Relaxed point defects in Zn13Si11Ir24 (P-3m1)

Each is one defect in a periodic cell, named by the atoms that it adds and removes. Nearby atoms may have rearranged, and its site needn't be the most stable one. Unless it was free, the lattice is the bulk crystal's, which may come from another functional.

One interstitial H atom (HIr24Si11Zn13), relaxed in r2SCAN with the lattice free:
49
Lattice="8.3037 0 0 0 -0.2791 -10.2951 12.4556 7.1664 -10.098" pbc="T T T"
Zn 14.429 5.797 -18.796
Zn 18.785 5.814 -18.834
Si 12.44 4.624 -17.107
Si 16.595 4.581 -17.066
Ir 14.523 5.805 -16.127
Ir 18.665 5.807 -16.137
Zn 12.441 7.016 -15.243
Zn 16.596 7.016 -15.243
Ir 12.443 4.498 -14.524
Ir 16.596 4.573 -14.488
Si 10.358 5.759 -13.619
Si 14.523 5.763 -13.606
Ir 6.221 3.164 -12.835
Ir 10.361 3.173 -12.842
Ir 12.44 6.945 -12.78
Ir 16.586 7.039 -12.657
Zn 8.264 4.549 -11.953
Zn 12.444 4.475 -11.951
Ir 10.345 5.651 -11.18
Ir 14.492 5.678 -11.16
Ir 4.131 2.016 -11.081
Ir 8.292 2.271 -10.999
Si 10.367 3.423 -10.194
Si 14.519 3.442 -10.194
H 14.504 7.155 -10.096
Si 16.959 7.155 -10.096
Zn 20.636 7.155 -10.096
Ir 12.444 4.594 -9.39
Ir 16.587 4.849 -9.308
Ir 6.194 1.213 -9.209
Ir 10.341 1.187 -9.229
Zn 12.416 2.316 -8.436
Zn 8.292 2.39 -8.438
Ir 4.131 -0.174 -7.731
Ir 8.288 -0.081 -7.609
Ir 10.373 3.701 -7.553
Ir 14.513 3.692 -7.547
Si 6.206 1.106 -6.769
Si 10.371 1.102 -6.783
Ir 4.141 2.292 -5.901
Ir 8.291 2.367 -5.864
Zn 10.367 3.573 -5.05
Zn 6.216 3.571 -5.043
Ir 2.068 1.06 -4.261
Ir 6.209 1.058 -4.251
Si 8.288 2.241 -3.282
Si 4.139 2.284 -3.323
Zn 1.973 1.068 -1.592
Zn 6.329 1.051 -1.555
